Relaxed structures: HfS3 on In2Se3-oct

In the stack, the two sheets are strained by up to about 3% to share a cell.

The stack (Hf16In22S48Se33), relaxed in r2SCAN+rVV10:
119
Lattice="10.4461 0 0 0.3892 14.4447 0 0 0 30.0455" pbc="T T F"
Se 10.435 0.006 6.966
Se 6.671 1.318 6.967
Se 2.91 2.632 6.966
Se 9.59 3.944 6.966
Se 5.828 5.258 6.964
Se 2.065 6.57 6.968
Se 8.75 7.885 6.966
Se 4.987 9.196 6.966
Se 1.222 10.511 6.966
Se 7.906 11.823 6.965
Se 4.142 13.136 6.969
In 2.246 0.432 8.234
In 8.926 1.744 8.236
In 5.166 3.059 8.235
In 1.401 4.367 8.234
In 8.083 5.685 8.233
In 4.322 6.996 8.233
In 0.558 8.311 8.235
In 7.245 9.623 8.235
In 3.48 10.934 8.235
In 10.161 12.25 8.236
In 6.399 13.561 8.235
Se 2.218 0.442 10.741
Se 8.9 1.754 10.745
Se 5.14 3.067 10.742
Se 1.374 4.379 10.741
Se 8.056 5.693 10.743
Se 4.298 7.005 10.741
Se 0.531 8.32 10.742
Se 7.213 9.633 10.744
Se 3.454 10.947 10.742
Se 10.134 12.258 10.744
Se 6.372 13.572 10.744
In 4.448 0.875 12.439
In 0.683 2.201 12.437
In 7.365 3.502 12.441
In 3.606 4.817 12.433
In 10.278 6.135 12.436
In 6.528 7.442 12.443
In 2.763 8.76 12.431
In 9.438 10.071 12.441
In 5.683 11.382 12.444
In 1.92 12.704 12.432
In 8.596 14.01 12.442
Se 0.015 0.007 13.768
Se 6.691 1.304 13.787
Se 2.937 2.619 13.768
Se 9.612 3.943 13.781
Se 5.853 5.239 13.78
Se 2.086 6.561 13.756
Se 8.774 7.879 13.79
Se 5.009 9.175 13.778
Se 1.245 10.507 13.761
Se 7.93 11.816 13.788
Se 4.164 13.118 13.778
S 2.123 2.87 17.224
S 5.273 2.895 17.188
S 7.345 2.871 17.191
S 10.497 2.878 17.207
S 2.231 6.47 17.241
S 5.363 6.519 17.209
S 7.436 6.47 17.188
S 10.605 6.501 17.18
S 2.313 10.082 17.197
S 5.462 10.135 17.225
S 7.534 10.079 17.186
S 10.687 10.115 17.213
S 2.401 13.702 17.18
S 5.567 13.734 17.206
S 7.639 13.703 17.19
S 10.776 13.714 17.236
Hf 6.266 1.076 18.745
Hf 6.356 4.686 18.744
Hf 6.46 8.297 18.75
Hf 6.564 11.909 18.75
Hf 1.041 1.069 18.756
Hf 1.127 4.683 18.757
Hf 1.23 8.293 18.754
Hf 1.338 11.902 18.754
S 3.653 1.071 19.627
S 8.875 1.072 19.629
S 3.75 4.681 19.63
S 8.97 4.684 19.626
S 3.847 8.295 19.63
S 9.07 8.293 19.626
S 3.945 11.906 19.628
S 9.168 11.903 19.629
S 1.091 2.877 20.597
S 6.315 2.879 20.589
S 1.186 6.489 20.598
S 6.414 6.489 20.591
S 1.287 10.099 20.597
S 6.512 10.101 20.593
S 1.387 13.709 20.596
S 6.608 13.713 20.591
Hf 3.707 2.878 21.467
Hf 8.93 2.878 21.467
Hf 3.805 6.489 21.467
Hf 9.028 6.489 21.468
Hf 3.902 10.101 21.467
Hf 9.124 10.1 21.467
Hf 3.999 13.712 21.467
Hf 9.222 13.711 21.467
S 2.623 1.089 23.017
S 4.698 1.057 23.018
S 7.846 1.089 23.016
S 9.92 1.056 23.018
S 2.721 4.701 23.016
S 4.795 4.668 23.018
S 7.943 4.7 23.016
S 10.017 4.667 23.018
S 2.818 8.312 23.017
S 4.892 8.279 23.018
S 8.04 8.312 23.016
S 10.115 8.279 23.018
S 2.915 11.923 23.017
S 4.989 11.89 23.018
S 8.138 11.923 23.016
S 10.212 11.89 23.018
